Relaxed structures: Pm-3m TlCl(110) on I-42d CuInS2(110)

2 cells of TlCl(110) on 1 of CuInS2(110), with [1-1-1] along [1-11]; the film is strained by +3.4% and +2.4% in the plane and −2.4% along its normal. The learned potential PET-MAD placed the film on the substrate, for up to three pairs of terminations. DFT then relaxed up to 6 Å on each side of the interface, with the rest of the substrate held and the rest of the film rigid, and the same atoms of each slab alone.

The interface (14 Cl, 12 Cu, 12 In, 24 S and 14 Tl atoms), relaxed in r2SCAN+rVV10:
76
Lattice="6.7768 0 0 -2.3177 6.3681 0 0 0 53.76" pbc="T T F"
S 1.046 3.769 6.612
S 5.702 0.843 6.736
In 1.35 5.997 7.344
Cu -0.854 2.984 7.412
Cu 2.058 3.312 8.594
S 4.342 3.916 8.681
In 0.067 0.03 8.761
S 2.329 0.976 8.901
S 1.138 4.064 10.586
In 5.593 3.179 10.696
Cu 1.089 6.367 10.696
S 5.591 0.704 10.821
S 2.187 0.704 12.532
Cu 0 0 12.645
In 2.23 3.184 12.645
S 4.546 4.072 12.758
S 5.705 0.888 14.476
In 3.388 0 14.589
Cu -1.159 3.184 14.589
S 1.028 3.888 14.701
S 4.416 3.888 16.419
In 0 0 16.532
Cu 2.23 3.184 16.532
S 2.316 0.888 16.645
S 1.157 4.072 18.363
Cu 3.388 0 18.476
In -1.159 3.184 18.476
S 5.575 0.704 18.588
S 2.187 0.704 20.306
Cu 0 0 20.419
In 2.23 3.184 20.419
S 4.546 4.072 20.532
S 5.705 0.888 22.25
In 3.388 0 22.363
Cu -1.159 3.184 22.363
S 1.028 3.888 22.476
S 4.412 3.888 24.19
In -0.001 0.002 24.31
Cu 2.219 3.19 24.324
S 2.316 0.889 24.424
In -1.157 3.187 26.249
S 1.151 4.09 26.16
Cu 3.324 0.015 26.305
S 5.531 0.71 26.352
Cu -2.023 6.253 27.724
In 2.282 3.091 28.119
S 2.29 0.674 28.215
S 4.546 4.088 28.288
Cl 1.442 3.732 30.437
Tl 2.665 0.353 31.081
Cl 6.281 0.369 31.166
Tl 5.171 3.264 31.198
Tl 2.826 5.182 33.62
Cl -0.564 4.984 33.743
Tl 0.64 1.869 33.841
Cl 3.95 1.881 33.827
Tl 2.856 0.274 36.352
Cl 6.245 0.274 36.352
Cl 1.698 3.458 36.352
Tl 5.086 3.458 36.352
Tl 0.583 1.866 38.971
Cl 3.971 1.866 38.971
Cl -0.576 5.05 38.971
Tl 2.812 5.05 38.971
Tl 2.856 0.274 41.59
Cl 6.245 0.274 41.59
Cl 1.698 3.458 41.59
Tl 5.086 3.458 41.59
Tl 0.587 1.872 44.343
Tl 2.817 5.056 44.343
Cl 3.971 1.867 44.407
Cl -0.577 5.051 44.407
Tl 2.86 0.267 46.91
Cl 6.235 0.276 46.869
Cl 1.688 3.461 46.869
Tl 5.089 3.451 46.91

The strained slab of Pm-3m TlCl(110) alone (14 Cl and 14 Tl atoms), relaxed in r2SCAN+rVV10:
28
Lattice="6.7768 0 0 -2.3177 6.3681 0 0 0 30.24" pbc="T T F"
Tl 3.115 0.115 7.32
Cl 6.2 0.239 7.332
Cl 1.733 3.543 7.33
Tl 4.816 3.664 7.318
Tl 0.581 1.897 9.691
Cl 3.966 1.892 9.834
Cl -0.58 5.076 9.832
Tl 2.813 5.082 10.029
Tl 2.853 0.302 12.52
Cl 6.241 0.302 12.52
Cl 1.694 3.486 12.52
Tl 5.083 3.486 12.52
Tl 0.579 1.894 15.139
Cl 3.968 1.894 15.139
Cl -0.579 5.078 15.139
Tl 2.809 5.078 15.139
Tl 2.853 0.302 17.758
Cl 6.241 0.302 17.758
Cl 1.694 3.486 17.758
Tl 5.083 3.486 17.758
Tl 0.584 1.9 20.511
Tl 2.813 5.084 20.511
Cl 3.967 1.895 20.575
Cl -0.58 5.079 20.575
Cl 6.232 0.304 23.037
Cl 1.684 3.489 23.037
Tl 2.856 0.295 23.078
Tl 5.086 3.479 23.078
